Relaxed surfaces of LaRu2Ge2 (I4/mmm)

Miller indices refer to the conventional cell with roughly a = 4.3 Å, c = 10.1 Å. A slab's termination, or an adsorbate's site, needn't be the most stable one. Unless it was free, the lattice is the bulk crystal's, which may come from another functional.

A (001) slab (8 Ge, 4 La and 8 Ru atoms), relaxed in RPBE:
20
Lattice="6.1586 0 0 0 6.1586 0 0 0 25.9106" pbc="T T F"
La 0 0 8.319
Ge 3.079 0 9.209
Ge 0 3.079 9.209
Ru 1.562 1.562 10.412
Ru 4.597 1.562 10.412
Ru 1.562 4.597 10.412
Ru 4.597 4.597 10.412
Ge 0 0 11.553
Ge 3.079 3.079 11.615
La 3.079 0 12.955
La 0 3.079 12.955
Ge 0 0 14.295
Ge 3.079 3.079 14.357
Ru 1.518 1.518 15.499
Ru 4.641 1.518 15.499
Ru 1.518 4.641 15.499
Ru 4.641 4.641 15.499
Ge 3.079 0 16.702
Ge 0 3.079 16.702
La 3.079 3.079 17.591

A (001) slab with H added as an adsorbate (8 Ge, 1 H, 4 La and 8 Ru atoms), relaxed in RPBE with the first 13 atoms held:
21
Lattice="6.1586 0 0 0 6.1586 0 0 0 25.9106" pbc="T T F"
La 0 0 7.069
Ge 3.079 0 7.959
Ge 0 3.079 7.959
Ru 1.562 1.562 9.162
Ru 4.597 1.562 9.162
Ru 1.562 4.597 9.162
Ru 4.597 4.597 9.162
Ge 0 0 10.303
Ge 3.079 3.079 10.365
La 3.079 0 11.705
La 0 3.079 11.705
Ge 0 0 13.045
Ge 3.079 3.079 13.107
Ru 1.542 1.494 14.278
Ru 4.614 1.495 14.261
Ru 1.542 4.665 14.278
Ru 4.614 4.663 14.261
Ge 0.011 3.079 15.37
Ge 3.067 0 15.536
La 3.228 3.079 16.38
H 5.81 3.079 17.011

A (001) slab with H added as an adsorbate (8 Ge, 1 H, 4 La and 8 Ru atoms), relaxed in RPBE with the first 13 atoms held:
21
Lattice="6.1586 0 0 0 6.1586 0 0 0 25.9106" pbc="T T F"
La 0 0 7.069
Ge 3.079 0 7.959
Ge 0 3.079 7.959
Ru 1.562 1.562 9.162
Ru 4.597 1.562 9.162
Ru 1.562 4.597 9.162
Ru 4.597 4.597 9.162
Ge 0 0 10.303
Ge 3.079 3.079 10.365
La 3.079 0 11.705
La 0 3.079 11.705
Ge 0 0 13.045
Ge 3.079 3.079 13.107
Ru 1.542 1.494 14.272
Ru 4.616 1.494 14.272
Ru 1.542 4.664 14.272
Ru 4.616 4.664 14.272
Ge 0 3.079 15.381
Ge 3.079 0 15.539
La 3.079 3.079 16.367
H 0 3.079 17.037

A (001) slab with CH3 added as an adsorbate (1 C, 8 Ge, 3 H, 4 La and 8 Ru atoms), relaxed in RPBE with the first 13 atoms held:
24
Lattice="6.1586 0 0 0 6.1586 0 0 0 25.9106" pbc="T T F"
La 0 0 7.069
Ge 3.079 0 7.959
Ge 0 3.079 7.959
Ru 1.562 1.562 9.162
Ru 4.597 1.562 9.162
Ru 1.562 4.597 9.162
Ru 4.597 4.597 9.162
Ge 0 0 10.303
Ge 3.079 3.079 10.365
La 3.079 0 11.705
La 0 3.079 11.705
Ge 0 0 13.045
Ge 3.079 3.079 13.107
Ru 1.497 1.536 14.271
Ru 4.661 1.536 14.271
Ru 1.495 4.622 14.276
Ru 4.664 4.622 14.276
Ge 3.079 6.149 15.411
Ge 0 3.083 15.534
La 3.079 3.031 16.341
C 3.079 0.125 17.542
H 2.168 0.629 17.905
H 3.991 0.629 17.905
H 3.079 5.298 18.041

A (001) slab with CH3 added as an adsorbate (1 C, 8 Ge, 3 H, 4 La and 8 Ru atoms), relaxed in RPBE with the first 13 atoms held:
24
Lattice="6.1586 0 0 0 6.1586 0 0 0 25.9106" pbc="T T F"
La 0 0 7.069
Ge 3.079 0 7.959
Ge 0 3.079 7.959
Ru 1.562 1.562 9.162
Ru 4.597 1.562 9.162
Ru 1.562 4.597 9.162
Ru 4.597 4.597 9.162
Ge 0 0 10.303
Ge 3.079 3.079 10.365
La 3.079 0 11.705
La 0 3.079 11.705
Ge 0 0 13.045
Ge 3.079 3.079 13.107
Ru 1.497 1.536 14.279
Ru 4.663 1.536 14.268
Ru 1.497 4.623 14.279
Ru 4.663 4.623 14.268
Ge 3.085 0 15.414
Ge 6.152 3.079 15.534
La 3.073 3.079 16.338
C 3.118 0 17.546
H 2.102 0 17.965
H 3.685 0.858 17.951
H 3.685 5.3 17.951

A (001) slab with CH3 added as an adsorbate (1 C, 8 Ge, 3 H, 4 La and 8 Ru atoms), relaxed in RPBE with the first 13 atoms held:
24
Lattice="6.1586 0 0 0 6.1586 0 0 0 25.9106" pbc="T T F"
La 0 0 7.069
Ge 3.079 0 7.959
Ge 0 3.079 7.959
Ru 1.562 1.562 9.162
Ru 4.597 1.562 9.162
Ru 1.562 4.597 9.162
Ru 4.597 4.597 9.162
Ge 0 0 10.303
Ge 3.079 3.079 10.365
La 3.079 0 11.705
La 0 3.079 11.705
Ge 0 0 13.045
Ge 3.079 3.079 13.107
Ru 1.522 1.523 14.207
Ru 4.636 1.522 14.206
Ru 1.522 4.636 14.208
Ru 4.636 4.637 14.207
Ge 3.079 0.001 15.367
Ge 6.157 3.079 15.367
La 3.073 3.081 16.669
C 2.987 3.118 19.141
H 2.098 3.672 19.503
H 2.923 2.098 19.569
H 3.873 3.601 19.594
